Crystal record: Ba2NaAuO4 (P4/mmm)

This crystal was derived from Sr2AgAuO4 (C2/m; itself a constructed crystal) by replacing Sr by Ba, then replacing Ag by Na.

PBEsol: plane-wave DFT (our DFT code), gave the structure
HSE06: hybrid DFT (our DFT code), relaxed for itself
SevenNet-l3i5: machine-learned potential, relaxed for itself
SCAN+rVV10: meta-GGA DFT (VASP), at the PBEsol geometry

Computing times, on virtual CPUs of a shared Intel Xeon server
Method | k-points | One run
PBEsol (our DFT code) | 5×5×7 | 45 s on 1 CPU
SCAN+rVV10 (VASP) | 5×5×7 | not given
HSE06 (our DFT code) | 3×3×4 | 86 s on 1 CPU
CAM-B3LYP (our DFT code) | 3×3×4 | 2.4 min on 1 CPU
SevenNet-l3i5 | n/a | under 1 s on 1 CPU
One run is the wall time to compute the 8-atom cell from scratch, at fixed geometry with those k-points, plus any analysis of its bands, orbitals and charges, which differs between methods. Semilocal runs correct the energies, forces and stresses of HSE06 (our DFT code) and CAM-B3LYP (our DFT code) for a coarse k-mesh, and a single run's time leaves them out.

The cell's proportions changed by 28% as it relaxed. SCAN+rVV10 is the meta-GGA SCAN with nonlocal correlation for dispersion forces. SCAN+rVV10 typically makes a semiconductor's gap 0.8 eV too narrow. The HSE06 k-mesh is coarse, which can put its gap about 0.05 eV off.

The crystal is tetragonal, P4/mmm (No. 123), with a = 6.012 Å, c = 3.625 Å. Its sites are O 4j (0.263, 0.263, 0); Ba 2e (0, 1/2, 1/2); Na 1a (0, 0, 0); Au 1c (1/2, 1/2, 0). Ba has 8 O at 2.80 Å; Na has 4 O at 2.24 Å; Au has 4 O at 2.01 Å.

At 0 K, PBEsol finds no imaginary vibration at the zone centre.

Property | PBEsol | HSE06 | SevenNet-l3i5 | SCAN+rVV10
Band gap (eV) | 1.40 | 3.06 | n/a | 1.90
Formation energy (eV/atom) | −1.832 | −1.755 | −1.753 | n/a
Volume per atom (Å³) | 16.38 | 16.70 | 17.64 | n/a
Mean static permittivity | 15.7 | n/a | n/a | n/a
Bulk modulus (GPa) | 84 | 83 | 68 | n/a
Harmonic-mean electron mass (m_e) | 0.722 | n/a | n/a | n/a

In PBEsol the gap is direct; the valence edge is mainly O p and Au d; the conduction edge is mainly O p and Au d. CAM-B3LYP typically makes a semiconductor's gap 2.5 eV too wide. The hybrid CAM-B3LYP in our DFT code disagrees on the band gap, giving 6.04 eV. r2SCAN in the program VASP has no result, as it relaxes the parent to another structure. r2SCAN in our DFT code has no result, as it relaxes the parent to another structure.